Relaxed surfaces of CaTiO3 (R-3)

Miller indices refer to the conventional cell with roughly a = 5.3 Å, c = 15.1 Å. A slab's termination, or an adsorbate's site, needn't be the most stable one. Unless it was free, the lattice is the bulk crystal's, which may come from another functional.

A (2-1-13) slab (10 Ca, 30 O and 10 Ti atoms), relaxed in r2SCAN:
50
Lattice="5.8592 0 0 2.3833 8.8377 0 0 0 26.2852" pbc="T T F"
O 5.661 0.634 8.043
O 2.596 2.511 7.991
O 7.075 5.741 8.043
Ca 4.932 6.291 8.073
Ti 1.377 1.195 8.622
Ti 1.865 4.199 8.766
O 4.883 8.454 8.754
O 3.802 4.681 8.956
O 6.372 3.019 9.129
Ca 4.377 2.235 9.35
Ca 7.268 7.81 9.336
O 1.159 0.913 10.483
O 5.384 6.417 10.547
O 2.015 4.503 10.623
Ti 3.876 5.156 10.815
O 2.961 7.033 10.799
Ti 4.461 8.191 10.93
O 3.967 0.272 11.069
O 4.713 3.607 11.323
Ca 0.972 2.794 11.682
Ca 7.044 6.038 12.121
O 3.372 5.148 12.777
O 4.548 8.423 12.758
Ti 4.035 0.558 12.93
O 2.861 2.287 13.047
O 5.381 1.811 13.238
Ti 4.208 3.539 13.355
O 6.077 4.512 13.527
O 7.254 7.787 13.508
Ca 3.582 6.897 14.164
Ca 1.411 1.304 14.603
O 3.53 0.491 14.962
O 4.276 3.826 15.216
Ti 6.165 4.745 15.355
O 1.805 5.902 15.486
Ti 6.75 7.779 15.47
O 5.242 6.519 15.738
O 2.751 8.432 15.662
O 1.225 3.184 15.802
Ca 3.865 1.863 16.935
Ca 3.358 5.126 16.949
O 1.871 1.078 17.156
O 6.824 8.255 17.329
O 5.743 4.482 17.531
Ti 2.902 8.737 17.519
Ti 1.006 2.903 17.663
O 2.581 3.464 18.243
Ca 5.693 6.644 18.212
O 3.551 7.194 18.243
O 5.647 1.587 18.294
